Relaxed surfaces of ScNbSi (Pnma)

Miller indices refer to the conventional cell with roughly a = 7.0 Å, b = 3.6 Å, c = 8.5 Å. A slab's termination, or an adsorbate's site, needn't be the most stable one. Unless it was free, the lattice is the bulk crystal's, which may come from another functional.

A (101) slab (8 Nb, 8 Sc and 8 Si atoms, net moment 4.1 μB), relaxed in r2SCAN:
24
Lattice="3.689 0 0 0 11.0139 0 0 0 24.4989" pbc="T T F"
Si 0.922 8.591 7.554
Sc 2.767 10.632 7.689
Sc 0.922 5.68 8.101
Nb 2.767 3.108 8.484
Si 0.922 1.265 8.911
Nb 2.767 7.813 9.18
Nb 0.922 9.763 9.99
Si 2.767 5.277 10.109
Nb 0.922 3.458 10.488
Sc 2.767 0.923 11.081
Sc 0.922 6.798 11.568
Si 2.767 8.962 11.665
Si 0.922 2.052 12.834
Sc 2.767 4.216 12.931
Sc 0.922 10.091 13.418
Nb 2.767 7.555 14.011
Si 0.922 5.736 14.39
Nb 2.767 1.251 14.509
Nb 0.922 3.201 15.319
Si 2.767 9.749 15.588
Nb 0.922 7.905 16.014
Sc 2.767 5.334 16.397
Sc 0.922 0.382 16.809
Si 2.767 2.423 16.945

A (210) slab (20 Nb, 20 Sc and 20 Si atoms, net moment 0.2 μB), relaxed in r2SCAN:
60
Lattice="8.4733 0 0 0 10.1953 0 0 0 26.3658" pbc="T T F"
Si 1.188 0.528 7.462
Si 3.048 5.626 7.462
Sc 2.775 2.834 7.848
Sc 1.462 7.932 7.848
Nb 0.463 4.975 8.081
Nb 3.774 10.073 8.081
Nb 8.1 2.55 8.178
Nb 4.61 7.647 8.178
Si 5.476 1.884 8.635
Sc 5.571 4.686 8.563
Si 7.234 6.982 8.635
Sc 7.139 9.783 8.563
Si 1.195 3.264 10.068
Si 3.041 8.362 10.068
Sc 1.441 0.482 10.242
Sc 2.796 5.58 10.242
Nb 4.746 0.05 10.603
Nb 3.766 2.625 10.625
Nb 7.964 5.148 10.603
Nb 0.471 7.723 10.625
Sc 7.068 2.229 11.046
Sc 5.642 7.327 11.046
Si 5.397 4.557 11.279
Si 7.313 9.654 11.279
Si 3.085 0.798 12.53
Si 1.151 5.895 12.53
Sc 1.433 3.116 12.823
Sc 2.803 8.214 12.823
Nb 0.504 0.187 13.183
Nb 4.741 2.725 13.183
Nb 3.732 5.284 13.183
Nb 7.969 7.822 13.183
Sc 7.04 4.892 13.543
Sc 5.67 9.99 13.543
Si 7.322 2.114 13.836
Si 5.388 7.211 13.836
Si 3.077 3.452 15.087
Si 1.16 8.55 15.087
Sc 2.831 0.682 15.32
Sc 1.406 5.78 15.32
Nb 8.002 0.286 15.741
Nb 4.708 5.384 15.741
Nb 0.509 2.861 15.762
Nb 3.728 7.959 15.762
Sc 5.677 2.429 16.124
Sc 7.033 7.527 16.124
Si 7.278 4.745 16.298
Si 5.432 9.842 16.298
Si 1.239 1.027 17.731
Si 2.998 6.125 17.731
Sc 2.903 3.323 17.803
Sc 1.334 8.421 17.803
Nb 3.864 0.362 18.187
Nb 0.373 5.459 18.187
Nb 8.011 3.034 18.285
Nb 4.699 8.131 18.285
Sc 7.011 0.077 18.517
Sc 5.699 5.174 18.517
Si 5.425 2.383 18.903
Si 7.285 7.481 18.903

A (001) slab (8 Nb, 8 Sc and 8 Si atoms, net moment 4.7 μB), relaxed in r2SCAN:
24
Lattice="3.689 0 0 0 7.0363 0 0 0 30.4839" pbc="T T F"
Sc 2.767 6.78 7.643
Si 0.922 1.668 7.909
Nb 0.922 4.391 8.349
Nb 2.767 2.63 9.378
Si 2.767 5.255 10.029
Sc 0.922 0.267 10.382
Sc 0.922 3.859 11.678
Si 2.767 1.779 11.963
Nb 2.767 6.149 12.626
Nb 0.922 0.913 13.622
Si 0.922 5.304 14.292
Sc 2.767 3.22 14.553
Sc 2.767 6.739 15.931
Si 0.922 1.786 16.192
Nb 0.922 4.431 16.862
Nb 2.767 2.631 17.857
Si 2.767 5.297 18.521
Sc 0.922 0.341 18.806
Sc 0.922 3.785 20.102
Si 2.767 1.737 20.455
Nb 2.767 6.148 21.106
Nb 0.922 0.873 22.135
Si 0.922 5.187 22.575
Sc 2.767 3.262 22.841

A (102) slab (12 Nb, 12 Sc and 12 Si atoms, net moment 4.3 μB), relaxed in r2SCAN with the first 12 atoms held:
36
Lattice="3.689 0 0 0 16.4266 0 0 0 25.2807" pbc="T T F"
Sc 0.922 3.9 11.08
Nb 2.767 6.363 11.464
Nb 0.922 8.407 11.537
Sc 2.767 10.869 11.921
Nb 2.767 1.675 12.429
Sc 2.767 14.586 12.568
Si 2.767 4.288 13.221
Si 0.922 12.512 13.228
Si 0.922 0.083 13.409
Si 2.767 8.285 13.403
Sc 0.922 6.211 14.062
Nb 0.922 2.696 14.201
Sc 0.922 14.468 7.639
Nb 2.767 0.443 7.879
Nb 0.922 2.337 7.907
Sc 2.767 4.747 8.506
Nb 2.767 12.154 8.756
Sc 2.767 8.573 9.115
Si 0.922 6.481 9.583
Si 2.767 14.733 9.64
Si 2.767 2.221 9.794
Si 0.922 10.514 9.754
Sc 0.922 0.194 10.452
Nb 0.922 13.106 10.537
Sc 0.922 9.915 14.71
Nb 2.767 12.327 15.049
Nb 0.922 14.444 15.185
Sc 2.767 0.498 15.609
Nb 2.767 7.712 16.077
Sc 2.767 4.262 16.363
Si 0.922 2.242 16.704
Si 2.767 10.298 16.836
Si 0.922 6.153 16.926
Si 2.767 14.216 16.946
Sc 0.922 12.242 17.487
Nb 0.922 8.711 17.782
